Relaxed structures: In0.5625Ga0.4375As0.25P0.75/In0.5625Al0.25Ga0.1875As on InP(001)

Each layer is strained to the substrate's lattice, and an alloy is one quasirandom cell.

Bulk In0.5625Ga0.4375As0.25P0.75, strained in its (001) plane (4 As, 7 Ga, 9 In and 12 P atoms), relaxed in r2SCAN+rVV10:
32
Lattice="8.3226 0 0 0 8.3226 0 0 0 11.1699" pbc="T T T"
Ga 4.116 8.232 0.733
In 0.04 8.289 0.671
In 0.05 4.206 0.751
In 4.125 4.241 0.797
As 6.149 8.202 2.108
P 6.246 4.272 2.188
As 2.17 8.315 2.226
P 2.088 4.165 2.295
Ga 6.198 6.206 3.548
Ga 2.127 2.126 3.566
In 6.189 2.1 3.551
Ga 2.112 6.196 3.554
P 0 6.231 4.715
P 0.112 2.093 4.819
P 4.146 6.218 4.892
P 4.04 2.1 4.999
In 0.036 4.206 6.249
In 0.082 8.281 6.186
Ga 4.079 8.285 6.201
Ga 4.122 4.198 6.261
As 6.151 0 7.519
P 6.133 4.173 7.552
P 2.178 8.208 7.643
P 2.191 4.278 7.669
In 2.104 2.074 9.008
In 6.224 2.115 9.037
Ga 2.138 6.251 9.031
In 6.195 6.222 9.063
P 0.123 6.223 10.336
P 0.009 2.109 10.455
P 4.045 6.32 10.481
As 4.156 1.997 10.613

A superlattice of the two layers (6 Al, 30 As, 15 Ga, 27 In and 18 P atoms), relaxed in r2SCAN:
96
Lattice="8.3226 0 0 0 8.3226 0 0 0 34.4813" pbc="T T T"
In 0.007 8.289 0.693
Ga 4.16 8.282 0.719
In 4.166 4.197 0.77
In 8.32 4.206 0.774
P 6.229 4.253 2.239
As 6.144 8.232 2.154
As 2.183 8.309 2.191
P 2.097 4.173 2.251
Ga 2.13 2.132 3.545
Ga 2.124 6.195 3.535
In 6.191 2.103 3.612
Ga 6.188 6.211 3.562
P 0.008 6.233 4.704
P 0.132 2.096 4.83
P 4.138 6.221 4.902
P 4.024 2.103 5.014
In 0.089 8.279 6.188
Ga 4.07 8.286 6.212
In 0.041 4.213 6.251
Ga 4.114 4.202 6.27
As 6.152 0.001 7.522
P 6.134 4.175 7.555
P 2.188 4.282 7.68
P 2.175 8.208 7.656
In 2.105 2.077 9.016
In 6.225 2.117 9.045
Ga 2.137 6.252 9.038
In 6.197 6.223 9.071
P 0.128 6.223 10.345
P 0.012 2.11 10.464
P 4.041 6.317 10.488
As 4.154 1.999 10.623
In 0.049 8.288 11.846
In 0.064 4.206 11.93
Ga 4.111 8.228 11.909
In 4.112 4.242 11.982
P 6.25 4.285 13.344
As 6.152 8.19 13.267
As 2.17 8.314 13.417
P 2.088 4.161 13.505
In 6.2 2.103 14.673
Ga 6.212 6.204 14.721
Ga 2.133 2.113 14.783
Ga 2.111 6.203 14.761
P 8.313 6.234 15.925
P 0.076 2.084 15.996
P 4.17 6.222 16.086
P 4.102 2.093 16.182
Al 4.16 4.188 17.422
In 8.316 4.186 17.441
Al 4.16 8.29 17.385
In 8.317 8.295 17.401
As 2.184 8.302 18.814
As 2.193 4.174 18.866
As 6.124 4.242 18.909
As 6.135 8.239 18.858
Ga 6.185 6.262 20.335
In 2.139 2.055 20.39
In 6.188 2.058 20.384
In 2.126 6.261 20.42
As 8.192 6.249 21.763
As 0 2.08 21.884
As 4.288 6.344 21.906
As 4.166 1.972 22.034
In 4.201 4.198 23.404
In 8.269 4.204 23.403
Al 4.203 8.28 23.423
In 8.276 8.286 23.412
As 2.184 8.208 24.828
As 2.086 4.265 24.913
As 6.131 0.001 24.953
As 6.223 4.157 25.038
In 2.14 2.057 26.336
Al 6.194 2.062 26.35
Ga 2.133 6.256 26.324
Ga 6.196 6.258 26.34
As 0.004 6.26 27.598
As 8.218 2.068 27.698
As 4.164 6.245 27.791
As 4.282 2.077 27.898
Al 4.193 4.192 29.21
In 8.277 4.199 29.208
Al 4.195 8.292 29.218
In 8.279 8.29 29.222
As 2.177 0.012 30.595
As 2.183 4.15 30.598
As 6.123 4.274 30.736
As 6.136 8.213 30.731
In 2.121 6.246 32.148
In 2.137 2.076 32.193
In 6.19 2.076 32.195
Ga 6.182 6.251 32.215
As 8.24 6.223 33.572
As 0.002 2.109 33.691
As 4.222 6.32 33.713
As 4.165 1.995 33.837
